Relaxed surfaces of Ag9Pt6F2 (P-31m)

Miller indices refer to the conventional cell with roughly a = 4.9 Å, c = 12.9 Å. A slab's termination, or an adsorbate's site, needn't be the most stable one. Unless it was free, the lattice is the bulk crystal's, which may come from another functional.

A (0001) slab with O added as an adsorbate (9 Ag, 2 F, 1 O and 6 Pt atoms), relaxed in RPBE with the first 13 atoms held:
18
Lattice="4.9805 0 0 -2.4903 4.3133 0 0 0 27.8156" pbc="T T F"
F 2.49 1.438 6.288
Ag -0.792 1.438 7.903
Ag 1.641 2.909 7.903
Ag -0.849 4.28 7.903
Pt 0.823 1.439 10.271
Pt -1.656 2.881 10.271
Pt 0.833 4.307 10.271
Ag 2.49 1.438 12.647
Ag 0 0 12.658
Ag 0 2.876 12.668
Pt 1.658 0.007 15.044
Pt 4.146 1.432 15.044
Pt 1.667 2.874 15.044
Ag 0.795 1.396 17.431
Ag -1.679 2.927 17.431
Ag 0.884 4.304 17.431
O 2.49 1.438 18.698
F 0 2.876 19.006

A (0001) slab with O added as an adsorbate (9 Ag, 2 F, 1 O and 6 Pt atoms), relaxed in RPBE with the first 13 atoms held:
18
Lattice="4.9805 0 0 -2.4903 4.3133 0 0 0 27.8156" pbc="T T F"
F 2.49 1.438 6.288
Ag -0.792 1.438 7.903
Ag 1.641 2.909 7.903
Ag -0.849 4.28 7.903
Pt 0.823 1.439 10.271
Pt -1.656 2.881 10.271
Pt 0.833 4.307 10.271
Ag 2.49 1.438 12.647
Ag 0 0 12.658
Ag 0 2.876 12.668
Pt 1.658 0.007 15.044
Pt 4.146 1.432 15.044
Pt 1.667 2.874 15.044
Ag 0.863 1.473 17.456
Ag 3.275 2.904 17.486
Ag 0.834 4.286 17.456
O -0.819 1.437 18.747
F 1.673 0.009 19.074

A (0001) slab with O2H added as an adsorbate (9 Ag, 2 F, 1 H, 2 O and 6 Pt atoms), relaxed in RPBE with the first 13 atoms held:
20
Lattice="4.9805 0 0 -2.4903 4.3133 0 0 0 27.8156" pbc="T T F"
F 2.49 1.438 6.288
Ag -0.792 1.438 7.903
Ag 1.641 2.909 7.903
Ag -0.849 4.28 7.903
Pt 0.823 1.439 10.271
Pt -1.656 2.881 10.271
Pt 0.833 4.307 10.271
Ag 2.49 1.438 12.647
Ag 0 0 12.658
Ag 0 2.876 12.668
Pt 1.658 0.007 15.044
Pt 4.146 1.432 15.044
Pt 1.667 2.874 15.044
Ag 3.257 2.868 17.357
Ag 0.823 1.38 17.451
Ag 0.806 4.286 17.472
F -0.381 2.518 19.152
O 2.271 1.065 19.362
H -0.587 3.709 20.132
O 1.736 0.356 20.416

A (0001) slab with O2H added as an adsorbate (9 Ag, 2 F, 1 H, 2 O and 6 Pt atoms), relaxed in RPBE with the first 13 atoms held:
20
Lattice="4.9805 0 0 -2.4903 4.3133 0 0 0 27.8156" pbc="T T F"
F 2.49 1.438 6.288
Ag -0.792 1.438 7.903
Ag 1.641 2.909 7.903
Ag -0.849 4.28 7.903
Pt 0.823 1.439 10.271
Pt -1.656 2.881 10.271
Pt 0.833 4.307 10.271
Ag 2.49 1.438 12.647
Ag 0 0 12.658
Ag 0 2.876 12.668
Pt 1.658 0.007 15.044
Pt 4.146 1.432 15.044
Pt 1.667 2.874 15.044
Ag 3.269 2.862 17.354
Ag 0.837 1.385 17.459
Ag 0.819 4.288 17.472
F -0.627 2.084 19.188
O 1.951 0.449 19.407
H 3.227 1.637 20.113
O 2.304 1.316 20.409

A (0001) slab with O2H added as an adsorbate (9 Ag, 2 F, 1 H, 2 O and 6 Pt atoms), relaxed in RPBE with the first 13 atoms held:
20
Lattice="4.9805 0 0 -2.4903 4.3133 0 0 0 27.8156" pbc="T T F"
F 2.49 1.438 6.288
Ag -0.792 1.438 7.903
Ag 1.641 2.909 7.903
Ag -0.849 4.28 7.903
Pt 0.823 1.439 10.271
Pt -1.656 2.881 10.271
Pt 0.833 4.307 10.271
Ag 2.49 1.438 12.647
Ag 0 0 12.658
Ag 0 2.876 12.668
Pt 1.658 0.007 15.044
Pt 4.146 1.432 15.044
Pt 1.667 2.874 15.044
Ag 0.853 1.375 17.358
Ag 3.27 2.839 17.452
Ag 0.81 4.274 17.47
F -0.129 2.357 19.148
O 2.26 3.938 19.357
H 1.014 2.763 20.121
O 1.941 3.08 20.39

A (0001) slab (9 Ag, 2 F and 6 Pt atoms), relaxed in RPBE with the first 13 atoms held:
17
Lattice="4.9805 0 0 -2.4903 4.3133 0 0 0 27.8156" pbc="T T F"
F 2.49 1.438 6.288
Ag -0.792 1.438 7.903
Ag 1.641 2.909 7.903
Ag -0.849 4.28 7.903
Pt 0.823 1.439 10.271
Pt -1.656 2.881 10.271
Pt 0.833 4.307 10.271
Ag 2.49 1.438 12.647
Ag 0 0 12.658
Ag 0 2.876 12.668
Pt 1.658 0.007 15.044
Pt 4.146 1.432 15.044
Pt 1.667 2.874 15.044
Ag 3.34 0.033 17.42
Ag 0.849 1.404 17.418
Ag 3.282 2.875 17.419
F 0.002 2.878 19.033
